Relaxed crystal structures

NaBiP2S6 (P21), relaxed in r2SCAN:
{"group": "P2_1", "cell": {"a": 9.49, "b": 7.314, "c": 6.639, "beta": 92.05}, "sites": [["Na", "2a", 0.502, 0.631, 0.7963], ["Bi", "2a", 0.0337, 0.3842, 0.7179], ["P", "2a", 0.8148, 0.3987, 0.1826], ["P", "2a", 0.6853, 0.6192, 0.3191], ["S", "2a", 0.0085, 0.5185, 0.1395], ["S", "2a", 0.7175, 0.3112, 0.9309], ["S", "2a", 0.8239, 0.2105, 0.4126], ["S", "2a", 0.4991, 0.5179, 0.3737], ["S", "2a", 0.8072, 0.7085, 0.5618], ["S", "2a", 0.6976, 0.8225, 0.108]]}

NaTiO(PO4) (Cc), relaxed in PBEsol:
{"group": "Cc", "cell": {"a": 6.625, "b": 8.515, "c": 7.083, "beta": 115.08}, "sites": [["Na", "4a", 0, 0.1715, 0.75], ["Ti", "4a", 0.5021, 0.0046, 0.0062], ["P", "4a", 0.0019, 0.1799, 0.2437], ["O", "4a", 0.5011, 0.0671, 0.2418], ["O", "4a", 0.1854, 0.0696, 0.3931], ["O", "4a", 0.8177, 0.0705, 0.0913], ["O", "4a", 0.0935, 0.2839, 0.1174], ["O", "4a", 0.9091, 0.2822, 0.3703]]}

Na4TiO(PO4)2 (Aem2), relaxed in r2SCAN:
{"group": "Aem2", "cell": {"a": 7.575, "b": 15.479, "c": 7.028}, "sites": [["Na", "8d", 0.2665, 0.1159, 0.25], ["Na", "4c", 0.4957, 0.25, -0.005], ["Na", "4a", 0, 0, -0.002], ["Ti", "4c", 0.0062, 0.25, 0.009], ["P", "8d", 0.7411, 0.1185, 0.2465], ["O", "4c", 0.0944, 0.25, 0.247], ["O", "8d", 0.8304, 0.1584, 0.065], ["O", "8d", 0.8246, 0.1589, 0.4305], ["O", "8d", 0.7881, 0.0232, 0.2478], ["O", "8d", 0.5482, 0.1446, 0.243]]}

NaZrO(PO4) (C2/c), relaxed in r2SCAN:
{"group": "C2/c", "cell": {"a": 6.947, "b": 8.745, "c": 7.462, "beta": 115.19}, "sites": [["Na", "4e", 0, 0.3318, 0.25], ["Zr", "4a", 0, 0, 0], ["P", "4e", 0, 0.6748, 0.25], ["O", "4e", 0, 0.0804, 0.25], ["O", "8f", 0.0874, 0.2239, 0.6319], ["O", "8f", 0.1747, 0.4314, 0.8935]]}

NaSbP2S6 (Pc), relaxed in r2SCAN:
{"group": "Pn", "cell": {"a": 9.554, "b": 7.262, "c": 6.732, "beta": 93.44}, "sites": [["Na", "2a", 0.757, 0.3864, 0.041], ["Sb", "2a", 0.2531, 0.0871, 0.9236], ["P", "2a", 0.0731, 0.1357, 0.4487], ["P", "2a", 0.9412, 0.3574, 0.5713], ["S", "2a", 0.2547, 0.2381, 0.3793], ["S", "2a", 0.9514, 0.0298, 0.2114], ["S", "2a", 0.0825, 0.9304, 0.6644], ["S", "2a", 0.7502, 0.2276, 0.6092], ["S", "2a", 0.038, 0.4256, 0.8313], ["S", "2a", 0.9363, 0.551, 0.3604]]}

NaTiO(PO4) (Cc), relaxed in PBE0:
{"group": "Cc", "cell": {"a": 6.66, "b": 8.488, "c": 7.107, "beta": 115.3}, "sites": [["Na", "4a", 0, 0.1715, 0.75], ["Ti", "4a", 0.5028, 0.0058, 0.0088], ["P", "4a", 0.0024, 0.1788, 0.2424], ["O", "4a", 0.5009, 0.0672, 0.2378], ["O", "4a", 0.1861, 0.0689, 0.3876], ["O", "4a", 0.8181, 0.0699, 0.0934], ["O", "4a", 0.0895, 0.2833, 0.1154], ["O", "4a", 0.9138, 0.2812, 0.3693]]}

NaTiO(PO4) (C2/c), relaxed in r2SCAN:
{"group": "C2/c", "cell": {"a": 6.614, "b": 8.515, "c": 7.023, "beta": 114.81}, "sites": [["Na", "4e", 0, 0.3283, 0.25], ["Ti", "4a", 0, 0, 0], ["P", "4e", 0, 0.6788, 0.25], ["O", "4e", 0, 0.067, 0.25], ["O", "8f", 0.0925, 0.2181, 0.6237], ["O", "8f", 0.1825, 0.4302, 0.9015]]}
